Relaxed structures from a DFT study of LiTaO3 (R3c); LiNbO3-type structure, in shear on (0001) along [-1100]

They can include metastable forms, forms that only their symmetry keeps from distorting, and reference structures, such as a clean host or a free molecule. Many lattices were held, and may come from another functional.

The crystal (LiTaO3), relaxed in r2SCAN with its shear strain held at 1.4% and its other strains free:
{"group": "Cc", "cell": {"a": 8.903, "b": 5.132, "c": 5.509, "beta": 123.39}, "sites": [["Li", "4a", 0.4704, 0.2492, 0.1618], ["O", "4a", 0.0125, 0.1233, 0.3048], ["O", "4a", 0.2075, 0.4307, 0.802], ["O", "4a", 0.3332, 0.054, 0.306], ["Ta", "4a", 0.2553, 0.2508, 0.5123]]}

The crystal (LiTaO3), relaxed in r2SCAN with its shear strain held at 3.5% and its other strains free:
{"group": "Cc", "cell": {"a": 8.916, "b": 5.126, "c": 5.568, "beta": 124.24}, "sites": [["Li", "4a", 0.4702, 0.2481, 0.1613], ["O", "4a", 0.0122, 0.1206, 0.3063], ["O", "4a", 0.2064, 0.4324, 0.7988], ["O", "4a", 0.3334, 0.0531, 0.3089], ["Ta", "4a", 0.2568, 0.2518, 0.5117]]}

The crystal (LiTaO3), relaxed in r2SCAN with its shear strain held at 7% and its other strains free:
{"group": "Cc", "cell": {"a": 8.935, "b": 5.116, "c": 5.674, "beta": 125.57}, "sites": [["Li", "4a", 0.4697, 0.2477, 0.1585], ["O", "4a", 0.0119, 0.1166, 0.31], ["O", "4a", 0.2052, 0.4348, 0.7954], ["O", "4a", 0.3335, 0.052, 0.3135], ["Ta", "4a", 0.2586, 0.2531, 0.5096]]}

The crystal (LiTaO3), relaxed in r2SCAN with its shear strain held at 10.5% and its other strains free:
{"group": "Cc", "cell": {"a": 8.951, "b": 5.11, "c": 5.791, "beta": 126.77}, "sites": [["Li", "4a", 0.4683, 0.2501, 0.1516], ["O", "4a", 0.0119, 0.1138, 0.3153], ["O", "4a", 0.205, 0.4363, 0.7956], ["O", "4a", 0.3335, 0.0516, 0.3176], ["Ta", "4a", 0.2602, 0.2537, 0.5069]]}

The crystal (LiTaO3), relaxed in r2SCAN with its shear strain held at 14% and its other strains free:
{"group": "Cc", "cell": {"a": 8.972, "b": 5.106, "c": 5.918, "beta": 127.89}, "sites": [["Li", "4a", 0.4678, 0.2526, 0.1436], ["O", "4a", 0.0118, 0.1121, 0.32], ["O", "4a", 0.2048, 0.4375, 0.7976], ["O", "4a", 0.3332, 0.0511, 0.3217], ["Ta", "4a", 0.2614, 0.2537, 0.5042]]}

The crystal (LiTaO3), relaxed in r2SCAN with its shear strain held at 21% and its other strains free:
{"group": "Cc", "cell": {"a": 9.177, "b": 5.094, "c": 6.245, "beta": 130.13}, "sites": [["Li", "4a", 0.475, 0.2701, 0.1187], ["O", "4a", 0.0103, 0.113, 0.3265], ["O", "4a", 0.2047, 0.4483, 0.8025], ["O", "4a", 0.3269, 0.0368, 0.3359], ["Ta", "4a", 0.2621, 0.2482, 0.5034]]}

The crystal (LiTaO3), relaxed in r2SCAN with its shear strain held at 17.5% and its other strains free:
{"group": "Cc", "cell": {"a": 9.06, "b": 5.103, "c": 6.074, "beta": 129.03}, "sites": [["Li", "4a", 0.471, 0.2614, 0.1306], ["O", "4a", 0.0111, 0.1126, 0.3244], ["O", "4a", 0.2049, 0.4421, 0.8004], ["O", "4a", 0.3302, 0.0453, 0.3282], ["Ta", "4a", 0.2618, 0.2514, 0.5034]]}

The crystal (LiTaO3), relaxed in r2SCAN with its shear strain held at 19.25% and its other strains free:
{"group": "Cc", "cell": {"a": 9.114, "b": 5.1, "c": 6.157, "beta": 129.58}, "sites": [["Li", "4a", 0.473, 0.2649, 0.1256], ["O", "4a", 0.0107, 0.113, 0.3255], ["O", "4a", 0.2048, 0.4449, 0.8015], ["O", "4a", 0.3285, 0.0416, 0.3314], ["Ta", "4a", 0.262, 0.2499, 0.5031]]}

The crystal (LiTaO3), relaxed in r2SCAN with its shear strain held at 18.41% and its other strains free:
{"group": "Cc", "cell": {"a": 9.084, "b": 5.101, "c": 6.116, "beta": 129.31}, "sites": [["Li", "4a", 0.4716, 0.2626, 0.1275], ["O", "4a", 0.0109, 0.1126, 0.3251], ["O", "4a", 0.205, 0.4433, 0.801], ["O", "4a", 0.3296, 0.0436, 0.3301], ["Ta", "4a", 0.2619, 0.2508, 0.5033]]}

The crystal (LiTaO3), relaxed in r2SCAN with its shear strain held at 24.5% and its other strains free:
{"group": "Cc", "cell": {"a": 9.228, "b": 5.092, "c": 6.417, "beta": 130.92}, "sites": [["Li", "4a", 0.4774, 0.2746, 0.1101], ["O", "4a", 0.0098, 0.1152, 0.3283], ["O", "4a", 0.2037, 0.4523, 0.8129], ["O", "4a", 0.3241, 0.0322, 0.3335], ["Ta", "4a", 0.2641, 0.241, 0.5022]]}

The crystal (LiTaO3), relaxed in PBEsol with its shear strain held at 1.4% and its other strains free:
{"group": "Cc", "cell": {"a": 8.914, "b": 5.137, "c": 5.505, "beta": 123.47}, "sites": [["Li", "4a", 0.471, 0.2492, 0.1632], ["O", "4a", 0.0123, 0.1242, 0.3041], ["O", "4a", 0.2077, 0.4313, 0.8009], ["O", "4a", 0.3325, 0.0531, 0.3055], ["Ta", "4a", 0.2556, 0.2508, 0.5132]]}

The crystal (LiTaO3), relaxed in PBEsol with its shear strain held at 3.5% and its other strains free:
{"group": "Cc", "cell": {"a": 8.927, "b": 5.131, "c": 5.563, "beta": 124.31}, "sites": [["Li", "4a", 0.4709, 0.248, 0.1629], ["O", "4a", 0.012, 0.1212, 0.3058], ["O", "4a", 0.2064, 0.4333, 0.7971], ["O", "4a", 0.3327, 0.0519, 0.3086], ["Ta", "4a", 0.257, 0.2517, 0.5126]]}

The crystal (LiTaO3), relaxed in PBEsol with its shear strain held at 7% and its other strains free:
{"group": "Cc", "cell": {"a": 8.949, "b": 5.12, "c": 5.669, "beta": 125.65}, "sites": [["Li", "4a", 0.47, 0.2475, 0.159], ["O", "4a", 0.0119, 0.117, 0.31], ["O", "4a", 0.2054, 0.436, 0.7934], ["O", "4a", 0.3329, 0.0501, 0.3139], ["Ta", "4a", 0.2589, 0.253, 0.5107]]}

The crystal (LiTaO3), relaxed in PBEsol with its shear strain held at 10.5% and its other strains free:
{"group": "Cc", "cell": {"a": 8.967, "b": 5.111, "c": 5.785, "beta": 126.87}, "sites": [["Li", "4a", 0.4691, 0.2493, 0.1522], ["O", "4a", 0.0118, 0.1137, 0.3155], ["O", "4a", 0.2049, 0.4379, 0.7927], ["O", "4a", 0.3329, 0.0491, 0.3185], ["Ta", "4a", 0.2602, 0.2535, 0.5081]]}

The crystal (LiTaO3), relaxed in PBEsol with its shear strain held at 14% and its other strains free:
{"group": "Cc", "cell": {"a": 8.985, "b": 5.106, "c": 5.911, "beta": 127.98}, "sites": [["Li", "4a", 0.4689, 0.2533, 0.1441], ["O", "4a", 0.0117, 0.1118, 0.3208], ["O", "4a", 0.2048, 0.4393, 0.7945], ["O", "4a", 0.3323, 0.0486, 0.3223], ["Ta", "4a", 0.2612, 0.2534, 0.5053]]}

The crystal (LiTaO3), relaxed in PBEsol with its shear strain held at 17.5% and its other strains free:
{"group": "Cc", "cell": {"a": 9.139, "b": 5.098, "c": 6.076, "beta": 129.32}, "sites": [["Li", "4a", 0.4757, 0.2645, 0.1292], ["O", "4a", 0.0105, 0.1128, 0.3249], ["O", "4a", 0.2047, 0.4478, 0.7928], ["O", "4a", 0.3272, 0.0366, 0.3342], ["Ta", "4a", 0.2608, 0.2512, 0.506]]}

The crystal (LiTaO3), relaxed in PBEsol with its shear strain held at 15.75% and its other strains free:
{"group": "Cc", "cell": {"a": 9.05, "b": 5.103, "c": 5.991, "beta": 128.63}, "sites": [["Li", "4a", 0.4716, 0.2583, 0.1368], ["O", "4a", 0.0112, 0.112, 0.3229], ["O", "4a", 0.2048, 0.4427, 0.7943], ["O", "4a", 0.3302, 0.0437, 0.3276], ["Ta", "4a", 0.2612, 0.2524, 0.5054]]}

The crystal (LiTaO3), relaxed in PBEsol with its shear strain held at 19.25% and its other strains free:
{"group": "Cc", "cell": {"a": 9.248, "b": 5.096, "c": 6.165, "beta": 130.05}, "sites": [["Li", "4a", 0.4812, 0.2705, 0.1248], ["O", "4a", 0.0097, 0.1132, 0.3251], ["O", "4a", 0.204, 0.4552, 0.7887], ["O", "4a", 0.324, 0.0274, 0.342], ["Ta", "4a", 0.2601, 0.25, 0.5064]]}

The crystal (LiTaO3), relaxed in PBEsol with its shear strain held at 24.5% and its other strains free:
{"group": "Cc", "cell": {"a": 9.259, "b": 5.098, "c": 6.407, "beta": 131.1}, "sites": [["Li", "4a", 0.479, 0.2751, 0.1118], ["O", "4a", 0.0097, 0.1148, 0.329], ["O", "4a", 0.2043, 0.4551, 0.8052], ["O", "4a", 0.3229, 0.0286, 0.3378], ["Ta", "4a", 0.2632, 0.2433, 0.5032]]}

The crystal (LiTaO3), relaxed in PBEsol with its shear strain held at 28% and its other strains free:
{"group": "Cc", "cell": {"a": 9.187, "b": 5.085, "c": 6.566, "beta": 131.47}, "sites": [["Li", "4a", 0.4778, 0.2819, 0.1047], ["O", "4a", 0.0096, 0.111, 0.3291], ["O", "4a", 0.2002, 0.4594, 0.8233], ["O", "4a", 0.323, 0.0251, 0.3272], ["Ta", "4a", 0.2683, 0.2292, 0.5028]]}

The crystal (LiTaO3), relaxed in PBEsol with its shear strain held at 21% and its other strains free:
{"group": "Cc", "cell": {"a": 9.278, "b": 5.095, "c": 6.244, "beta": 130.52}, "sites": [["Li", "4a", 0.4819, 0.2731, 0.1209], ["O", "4a", 0.0095, 0.1133, 0.3263], ["O", "4a", 0.2041, 0.4567, 0.7905], ["O", "4a", 0.323, 0.0258, 0.3437], ["Ta", "4a", 0.2604, 0.2491, 0.5055]]}

The crystal (LiTaO3), relaxed in PBEsol with its shear strain held at 18.37% and its other strains free:
{"group": "Cc", "cell": {"a": 9.197, "b": 5.097, "c": 6.122, "beta": 129.69}, "sites": [["Li", "4a", 0.4785, 0.2678, 0.1265], ["O", "4a", 0.0101, 0.113, 0.325], ["O", "4a", 0.2044, 0.4514, 0.7909], ["O", "4a", 0.3255, 0.0319, 0.3384], ["Ta", "4a", 0.2604, 0.2507, 0.5063]]}

The crystal (LiTaO3), relaxed in RPBE with its shear strain held at 1.4% and its other strains free:
{"group": "Cc", "cell": {"a": 9.09, "b": 5.248, "c": 5.613, "beta": 123.47}, "sites": [["Li", "4a", 0.4712, 0.2499, 0.1622], ["O", "4a", 0.0135, 0.1314, 0.3056], ["O", "4a", 0.2106, 0.4356, 0.8035], ["O", "4a", 0.3289, 0.0523, 0.3064], ["Ta", "4a", 0.2548, 0.2512, 0.5093]]}

The crystal (LiTaO3), relaxed in RPBE with its shear strain held at 3.5% and its other strains free:
{"group": "Cc", "cell": {"a": 9.1, "b": 5.246, "c": 5.674, "beta": 124.3}, "sites": [["Li", "4a", 0.4716, 0.2501, 0.1607], ["O", "4a", 0.0127, 0.1296, 0.3073], ["O", "4a", 0.2093, 0.4371, 0.8012], ["O", "4a", 0.3285, 0.0517, 0.309], ["Ta", "4a", 0.2568, 0.2526, 0.5088]]}

The crystal (LiTaO3), relaxed in RPBE with its shear strain held at 7% and its other strains free:
{"group": "Cc", "cell": {"a": 9.133, "b": 5.242, "c": 5.789, "beta": 125.63}, "sites": [["Li", "4a", 0.4719, 0.2512, 0.1553], ["O", "4a", 0.0121, 0.1266, 0.3111], ["O", "4a", 0.2079, 0.4397, 0.799], ["O", "4a", 0.3282, 0.05, 0.3145], ["Ta", "4a", 0.2589, 0.2538, 0.5071]]}

The crystal (LiTaO3), relaxed in RPBE with its shear strain held at 10.5% and its other strains free:
{"group": "Cc", "cell": {"a": 9.195, "b": 5.241, "c": 5.924, "beta": 126.89}, "sites": [["Li", "4a", 0.4727, 0.2554, 0.1443], ["O", "4a", 0.0116, 0.1256, 0.3162], ["O", "4a", 0.2078, 0.4426, 0.7999], ["O", "4a", 0.3269, 0.047, 0.3213], ["Ta", "4a", 0.26, 0.2537, 0.5053]]}

The crystal (LiTaO3), relaxed in RPBE with its shear strain held at 14% and its other strains free:
{"group": "Cc", "cell": {"a": 9.484, "b": 5.237, "c": 6.1, "beta": 128.73}, "sites": [["Li", "4a", 0.4879, 0.27, 0.1319], ["O", "4a", 0.009, 0.1264, 0.3176], ["O", "4a", 0.2053, 0.4616, 0.7853], ["O", "4a", 0.3186, 0.0213, 0.3445], ["Ta", "4a", 0.2582, 0.2514, 0.5077]]}

The crystal (LiTaO3), relaxed in RPBE with its shear strain held at 17.5% and its other strains free:
{"group": "Cc", "cell": {"a": 8.939, "b": 5.244, "c": 6.022, "beta": 126.1}, "sites": [["Li", "4a", 0.4556, 0.2533, 0.1324], ["O", "4a", 0.0002, 0.1219, 0.3061], ["O", "4a", 0.1953, 0.4391, 0.7949], ["O", "4a", 0.3196, 0.0554, 0.3059], ["Ta", "4a", 0.2504, 0.2552, 0.4897]]}

The crystal (LiTaO3), relaxed in RPBE with its shear strain held at 8.75% and its other strains free:
{"group": "Cc", "cell": {"a": 9.161, "b": 5.241, "c": 5.854, "beta": 126.27}, "sites": [["Li", "4a", 0.4723, 0.253, 0.1506], ["O", "4a", 0.0118, 0.1259, 0.3135], ["O", "4a", 0.2077, 0.4411, 0.799], ["O", "4a", 0.3276, 0.0486, 0.3177], ["Ta", "4a", 0.2596, 0.2539, 0.5062]]}

The crystal (LiTaO3), relaxed in RPBE with its shear strain held at 12.06% and its other strains free:
{"group": "Cc", "cell": {"a": 9.313, "b": 5.239, "c": 6.003, "beta": 127.68}, "sites": [["Li", "4a", 0.4786, 0.2625, 0.1368], ["O", "4a", 0.0105, 0.1262, 0.3175], ["O", "4a", 0.2072, 0.4491, 0.7958], ["O", "4a", 0.3233, 0.0373, 0.3304], ["Ta", "4a", 0.2594, 0.2528, 0.5065]]}

The crystal (LiTaO3), relaxed in RPBE with its shear strain held at 11.27% and its other strains free:
{"group": "Cc", "cell": {"a": 9.248, "b": 5.239, "c": 5.961, "beta": 127.27}, "sites": [["Li", "4a", 0.4755, 0.2585, 0.1408], ["O", "4a", 0.0111, 0.1257, 0.3169], ["O", "4a", 0.2074, 0.4456, 0.798], ["O", "4a", 0.3253, 0.0425, 0.3255], ["Ta", "4a", 0.2598, 0.2532, 0.5059]]}
